Relaxed structures from a DFT study of C on O's site next to Mg on Hf's site in HfO2 (P21/c); at a 3-fold site of O

They can include metastable forms, forms that only their symmetry keeps from distorting, and reference structures, such as a clean host or a free molecule. Many lattices were held, and may come from another functional. Learned potentials proposed many of the starting structures, and made any amorphous part.

A supercell with the defect (1 C, 31 Hf, 1 Mg and 63 O atoms, net moment 2 μB), relaxed in r2SCAN:
96
Lattice="1.7293 0 -10.4475 9.3624 0 5.2101 -5.1136 -10.3633 0.0068" pbc="T T T"
Hf 0.388 -2.388 -9.383
Hf -2.551 -10.198 -8.929
O -0.843 -6.186 -8.605
O 4.268 -0.99 -8.555
O 1.069 -9.026 -7.978
O 1.031 -3.852 -7.952
O 1.532 -6.504 -7.733
O 1.531 -1.332 -7.738
O -1.657 -9.332 -7.224
O 3.373 -4.26 -7.042
Hf -0.037 -5.425 -6.75
Hf 5.084 -5.386 -6.752
Hf 5.082 -0.204 -6.779
Hf 2.185 -7.982 -6.323
Hf 2.178 -2.81 -6.311
Hf 7.301 -2.789 -6.323
O -1.231 -6.884 -5.978
O 3.884 -6.883 -6.037
O 3.822 -1.593 -5.947
O 0.607 -9.096 -5.349
O 5.753 -9.095 -5.274
O 0.622 -3.929 -5.345
O 5.705 -3.868 -5.343
O 1.097 -6.443 -5.114
O 6.176 -6.384 -5.121
O 1.081 -1.25 -5.119
O 6.199 -1.243 -5.116
O 8.057 -3.497 -4.451
O -2.184 -8.694 -4.399
O 2.922 -8.639 -4.43
O 2.92 -3.435 -4.413
Hf 4.669 -7.563 -4.169
Hf -0.472 -7.562 -4.123
Hf -0.478 -2.393 -4.125
Hf 4.622 -2.331 -4.123
Hf -3.43 -10.187 -3.753
Hf 1.748 -10.132 -3.722
Hf 1.753 -4.971 -3.7
Hf 6.847 -4.971 -3.728
O -1.659 -6.074 -3.392
O 3.47 -6.053 -3.426
O 8.572 -0.882 -3.439
O 3.432 -0.805 -3.299
O 0.172 -9.043 -2.718
O 5.287 -9.041 -2.717
O 0.193 -3.839 -2.727
O 5.299 -3.846 -2.738
O 0.671 -6.518 -2.498
O 5.784 -6.529 -2.515
O 0.715 -1.32 -2.489
O 5.793 -1.346 -2.498
O 2.497 -9.496 -1.828
O 2.506 -4.32 -1.818
O 7.621 -4.325 -1.839
Hf 9.308 -0.22 -1.557
Hf -0.932 -5.425 -1.512
Hf 4.227 -5.403 -1.542
Hf 4.318 -0.258 -1.456
O -2.615 -9.436 -1.254
Hf 1.37 -7.975 -1.095
Hf 6.432 -7.981 -1.105
Hf 1.331 -2.825 -1.095
Hf 6.45 -2.845 -1.095
O 3.071 -6.895 -0.796
O 3.073 -1.745 -0.799
O 8.152 -1.734 -0.821
O -2.093 -6.862 -0.735
O -0.11 -9.108 -0.12
O 4.876 -9.117 -0.145
O -0.246 -3.94 -0.115
O 4.873 -3.942 -0.114
C -2.673 -9.335 0.07
O 0.265 -6.452 0.124
O 5.383 -6.451 0.089
O 0.243 -1.288 0.099
O 5.384 -1.27 0.126
O 2.13 -8.644 0.81
O 2.08 -3.486 0.78
O 7.19 -3.478 0.788
Hf -1.278 -7.531 1.028
Hf 3.822 -7.541 1.111
Hf 3.783 -2.38 1.093
Hf 0.942 -10.13 1.537
Hf 0.892 -4.953 1.527
Hf 5.983 -4.98 1.527
O 2.577 -6.061 1.812
O 7.759 -0.867 1.811
O 4.517 -9.052 2.472
O 4.432 -3.817 2.501
O 4.875 -6.443 2.666
O 4.923 -1.302 2.724
O 1.671 -9.467 3.417
O 6.75 -4.284 3.393
Hf 8.529 -0.163 3.71
Mg 5.456 -7.725 4.07
O 7.291 -1.689 4.406

A supercell with the defect (1 C, 31 Hf, 1 Mg and 63 O atoms, net moment 2 μB), relaxed in HSE06:
96
Lattice="1.7293 0 -10.4475 9.3624 0 5.2101 -5.1136 -10.3633 0.0068" pbc="T T T"
Hf 0.383 -2.388 -9.387
Hf -2.553 -10.201 -8.926
O -0.847 -6.189 -8.593
O 4.259 -1.002 -8.541
O 1.083 -9.025 -7.979
O 1.044 -3.852 -7.962
O 1.523 -6.5 -7.724
O 1.518 -1.331 -7.734
O -1.657 -9.331 -7.228
O 3.382 -4.247 -7.059
Hf -0.041 -5.425 -6.751
Hf 5.078 -5.385 -6.752
Hf 5.076 -0.204 -6.78
Hf 2.19 -7.982 -6.322
Hf 2.183 -2.811 -6.315
Hf 7.305 -2.788 -6.326
O -1.239 -6.873 -5.967
O 3.875 -6.868 -6.021
O 3.815 -1.585 -5.935
O 0.616 -9.094 -5.355
O 0.634 -3.928 -5.356
O 5.717 -3.864 -5.352
O 5.756 -9.097 -5.275
O 1.085 -6.444 -5.107
O 6.162 -6.379 -5.113
O 1.068 -1.255 -5.119
O 6.187 -1.242 -5.11
O 8.066 -3.509 -4.47
O -2.179 -8.705 -4.412
O 2.931 -8.655 -4.449
O 2.93 -3.448 -4.432
Hf 4.665 -7.565 -4.17
Hf -0.478 -7.561 -4.124
Hf -0.486 -2.393 -4.128
Hf 4.618 -2.329 -4.125
Hf -3.431 -10.193 -3.771
Hf 1.75 -10.13 -3.724
Hf 1.758 -4.97 -3.702
Hf 6.853 -4.969 -3.729
O -1.669 -6.087 -3.377
O 3.459 -6.07 -3.41
O 8.561 -0.896 -3.427
O 3.423 -0.809 -3.285
O 0.179 -9.045 -2.725
O 5.295 -9.044 -2.723
O 0.206 -3.838 -2.738
O 5.309 -3.849 -2.747
O 0.661 -6.517 -2.491
O 5.776 -6.528 -2.51
O 0.707 -1.317 -2.488
O 5.781 -1.347 -2.491
O 7.631 -4.31 -1.856
O 2.506 -9.479 -1.847
O 2.516 -4.304 -1.836
Hf 9.3 -0.221 -1.562
Hf -0.934 -5.423 -1.513
Hf 4.222 -5.405 -1.544
Hf 4.318 -0.261 -1.452
O -2.605 -9.424 -1.208
Hf 1.374 -7.975 -1.094
Hf 6.436 -7.982 -1.107
Hf 1.337 -2.824 -1.098
Hf 6.453 -2.848 -1.096
O 3.06 -6.879 -0.779
O 3.067 -1.734 -0.785
O 8.138 -1.718 -0.806
O -2.092 -6.841 -0.717
O 4.887 -9.12 -0.157
O -0.1 -9.109 -0.124
O -0.234 -3.937 -0.125
O 4.885 -3.944 -0.123
C -2.667 -9.312 0.101
O 0.261 -6.452 0.133
O 5.373 -6.456 0.095
O 0.235 -1.289 0.103
O 5.373 -1.271 0.131
O 2.143 -8.661 0.791
O 2.09 -3.5 0.763
O 7.201 -3.495 0.768
Hf -1.279 -7.523 1.035
Hf 3.818 -7.54 1.111
Hf 3.776 -2.378 1.094
Hf 0.947 -10.128 1.537
Hf 0.898 -4.952 1.525
Hf 5.985 -4.981 1.526
O 2.567 -6.076 1.829
O 7.749 -0.883 1.826
O 4.533 -9.059 2.459
O 4.443 -3.816 2.492
O 4.865 -6.438 2.671
O 4.912 -1.299 2.731
O 1.686 -9.45 3.398
O 6.759 -4.269 3.374
Hf 8.529 -0.162 3.708
Mg 5.461 -7.712 4.079
O 7.283 -1.674 4.42

A supercell with the defect (1 C, 31 Hf, 1 Mg and 63 O atoms, net moment 2 μB), relaxed in PBEsol:
96
Lattice="1.7293 0 -10.4475 9.3624 0 5.2101 -5.1136 -10.3633 0.0068" pbc="T T T"
Hf 0.392 -2.381 -9.384
Hf -2.548 -10.19 -8.93
O -0.843 -6.179 -8.607
O 4.268 -0.987 -8.556
O 1.071 -9.025 -7.97
O 1.031 -3.85 -7.95
O 1.532 -6.505 -7.733
O 1.531 -1.333 -7.745
O -1.655 -9.334 -7.221
O 3.372 -4.261 -7.044
Hf -0.035 -5.429 -6.751
Hf 5.083 -5.386 -6.752
Hf 5.085 -0.209 -6.777
Hf 2.183 -7.986 -6.322
Hf 2.175 -2.814 -6.314
Hf 7.299 -2.793 -6.323
O -1.232 -6.885 -5.98
O 3.883 -6.883 -6.037
O 3.82 -1.596 -5.949
O 0.607 -9.096 -5.345
O 5.761 -9.092 -5.277
O 0.622 -3.93 -5.344
O 5.705 -3.865 -5.34
O 1.096 -6.442 -5.115
O 6.17 -6.376 -5.121
O 1.079 -1.25 -5.128
O 6.197 -1.241 -5.118
O 8.058 -3.492 -4.451
O -2.184 -8.692 -4.402
O 2.925 -8.638 -4.431
O 2.92 -3.434 -4.415
Hf 4.67 -7.557 -4.167
Hf -0.472 -7.557 -4.123
Hf -0.476 -2.389 -4.125
Hf 4.621 -2.323 -4.122
Hf -3.435 -10.186 -3.764
Hf 1.744 -10.126 -3.722
Hf 1.75 -4.966 -3.7
Hf 6.845 -4.962 -3.728
O -1.663 -6.074 -3.391
O 3.467 -6.053 -3.425
O 8.57 -0.879 -3.442
O 3.431 -0.8 -3.298
O 0.171 -9.041 -2.714
O 5.289 -9.039 -2.718
O 0.193 -3.838 -2.724
O 5.297 -3.844 -2.736
O 0.668 -6.518 -2.5
O 5.784 -6.528 -2.517
O 0.717 -1.321 -2.495
O 5.794 -1.347 -2.499
O 2.498 -9.496 -1.829
O 2.507 -4.321 -1.818
O 7.621 -4.326 -1.838
Hf 9.309 -0.225 -1.561
Hf -0.931 -5.432 -1.51
Hf 4.23 -5.407 -1.541
Hf 4.323 -0.264 -1.451
O -2.612 -9.439 -1.235
Hf 1.366 -7.979 -1.096
Hf 6.43 -7.986 -1.107
Hf 1.33 -2.829 -1.096
Hf 6.447 -2.85 -1.095
O 3.069 -6.896 -0.796
O 3.074 -1.749 -0.801
O 8.15 -1.736 -0.821
O -2.093 -6.869 -0.734
O -0.109 -9.11 -0.115
O 4.875 -9.118 -0.149
O -0.246 -3.941 -0.114
O 4.874 -3.944 -0.112
C -2.659 -9.343 0.082
O 0.263 -6.452 0.123
O 5.382 -6.45 0.087
O 0.245 -1.285 0.094
O 5.389 -1.272 0.127
O 2.13 -8.642 0.809
O 2.081 -3.483 0.781
O 7.191 -3.477 0.789
Hf -1.28 -7.53 1.033
Hf 3.822 -7.536 1.109
Hf 3.785 -2.374 1.093
Hf 0.941 -10.126 1.538
Hf 5.979 -4.975 1.527
Hf 0.888 -4.949 1.525
O 2.573 -6.061 1.811
O 7.76 -0.865 1.812
O 4.523 -9.053 2.469
O 4.432 -3.814 2.503
O 4.871 -6.44 2.663
O 4.923 -1.303 2.723
O 1.676 -9.468 3.417
O 6.749 -4.288 3.395
Hf 8.533 -0.168 3.709
Mg 5.446 -7.726 4.077
O 7.292 -1.689 4.404

A supercell with the defect (1 C, 31 Hf, 1 Mg and 63 O atoms, net moment 2 μB), relaxed in RPBE:
96
Lattice="1.7293 0 -10.4475 9.3624 0 5.2101 -5.1136 -10.3633 0.0068" pbc="T T T"
Hf 0.395 -2.385 -9.382
Hf -2.544 -10.184 -8.931
O -0.846 -6.183 -8.624
O 4.275 -0.978 -8.569
O 1.056 -9.027 -7.973
O 1.013 -3.85 -7.944
O 1.541 -6.509 -7.742
O 1.546 -1.334 -7.746
O -1.65 -9.321 -7.224
O 3.356 -4.283 -7.016
Hf -0.034 -5.427 -6.753
Hf 5.09 -5.386 -6.753
Hf 5.089 -0.204 -6.781
Hf 2.181 -7.981 -6.325
Hf 2.172 -2.81 -6.31
Hf 7.299 -2.789 -6.321
O 3.903 -6.909 -6.068
O -1.222 -6.896 -5.992
O 3.824 -1.599 -5.963
O 0.594 -9.098 -5.341
O 5.759 -9.085 -5.276
O 0.607 -3.933 -5.335
O 5.687 -3.87 -5.334
O 1.112 -6.44 -5.122
O 6.194 -6.386 -5.13
O 1.093 -1.245 -5.128
O 6.213 -1.241 -5.126
O -2.194 -8.679 -4.381
O 2.907 -8.609 -4.401
O 8.043 -3.474 -4.424
O 2.899 -3.409 -4.385
Hf 4.672 -7.558 -4.169
Hf -0.469 -7.561 -4.123
Hf -0.472 -2.392 -4.123
Hf 4.621 -2.328 -4.123
Hf -3.432 -10.183 -3.75
Hf 1.745 -10.13 -3.722
Hf 1.748 -4.97 -3.699
Hf 6.84 -4.97 -3.728
O 3.489 -6.02 -3.458
O 8.59 -0.854 -3.469
O -1.646 -6.052 -3.413
O 3.443 -0.789 -3.315
O 0.157 -9.04 -2.71
O 5.277 -9.036 -2.712
O 0.175 -3.838 -2.714
O 5.283 -3.841 -2.729
O 0.685 -6.521 -2.506
O 5.795 -6.531 -2.523
O 0.731 -1.323 -2.494
O 5.811 -1.348 -2.507
O 2.476 -9.528 -1.797
O 2.486 -4.349 -1.788
O 7.603 -4.35 -1.814
Hf 9.312 -0.222 -1.558
Hf -0.932 -5.433 -1.509
Hf 4.231 -5.401 -1.542
Hf 4.326 -0.26 -1.459
O -2.629 -9.455 -1.252
Hf 1.367 -7.974 -1.095
Hf 6.428 -7.981 -1.104
Hf 1.327 -2.827 -1.092
Hf 6.447 -2.846 -1.094
O -2.094 -6.895 -0.765
O 3.093 -6.927 -0.829
O 3.088 -1.766 -0.825
O 8.173 -1.765 -0.85
O -0.118 -9.114 -0.113
O 4.861 -9.118 -0.137
O -0.261 -3.946 -0.105
O 4.859 -3.945 -0.105
C -2.668 -9.343 0.073
O 0.265 -6.454 0.116
O 5.397 -6.444 0.083
O 0.256 -1.281 0.092
O 5.404 -1.27 0.12
O 2.111 -8.612 0.842
O 2.064 -3.463 0.805
O 7.172 -3.449 0.819
Hf -1.295 -7.546 1.02
Hf 3.828 -7.54 1.111
Hf 3.788 -2.379 1.091
Hf 0.941 -10.13 1.538
Hf 0.885 -4.957 1.528
Hf 5.98 -4.979 1.53
O 2.595 -6.034 1.78
O 7.785 -0.833 1.782
O 4.517 -9.041 2.489
O 4.418 -3.813 2.511
O 4.889 -6.45 2.663
O 4.938 -1.305 2.715
O 1.655 -9.496 3.448
O 6.732 -4.311 3.423
Hf 8.534 -0.162 3.711
Mg 5.444 -7.741 4.07
O 7.311 -1.714 4.376
